Relaxed structures from a DFT study of gaseous LaBr2(NH2); name: amidodibromolanthanum

They can include metastable forms and fragments. An ion may have rearranged or come apart. Learned potentials proposed many of the starting structures.

The neutral form of LaBr2(NH2) (2 Br, 2 H, 1 La and 1 N atoms, singlet), relaxed in ωB97X-D3(BJ):
6
pbc="F F F"
La 0.141 -0.382 -0.832
Br 0.377 -3.136 -0.861
Br 0.355 1.374 -2.957
N -0.227 0.549 1.187
H -0.332 1.537 1.392
H -0.314 0.058 2.071

The cation of LaBr2(NH2) (2 Br, 2 H, 1 La and 1 N atoms, charge +1, doublet), relaxed in ωB97X-D3(BJ):
6
pbc="F F F"
La -0.934 -0.712 -1.142
Br 0.442 -2.924 -0.666
Br 0.795 1.272 -1.7
N -0.307 0.55 0.912
H -0.552 1.502 1.19
H 0.556 0.31 1.406

The anion of LaBr2(NH2) (2 Br, 2 H, 1 La and 1 N atoms, charge -1, doublet), relaxed in ωB97X-D3(BJ):
6
pbc="F F F"
La 0.749 -0.322 -0.723
Br 0.247 -3.108 -0.833
Br 0.256 1.354 -2.955
N -0.24 0.55 1.171
H -0.531 1.507 1.34
H -0.481 0.018 2

The neutral form of LaBr(NH2) (1 Br, 2 H, 1 La and 1 N atoms, doublet), relaxed in ωB97X-D3(BJ):
5
pbc="F F F"
La 1.163 -0.21 -0.863
Br -0.126 -1.951 -2.512
N -0.118 0.574 0.82
H -1.084 0.341 1.027
H 0.164 1.247 1.528

The cation of LaBr(NH2) (1 Br, 2 H, 1 La and 1 N atoms, charge +1, singlet), relaxed in ωB97X-D3(BJ):
5
pbc="F F F"
La -1.127 0.976 0.267
Br -1.518 -0.397 2.487
N 0.564 0 -0.74
H 1.07 -0.812 -0.386
H 1.01 0.233 -1.627

The anion of LaBr(NH2) (1 Br, 2 H, 1 La and 1 N atoms, charge -1, singlet), relaxed in ωB97X-D3(BJ):
5
pbc="F F F"
La 1.108 -0.049 -0.866
Br 0.291 -1.917 -2.774
N -0.257 0.528 0.89
H -1.19 0.237 1.157
H 0.048 1.2 1.593
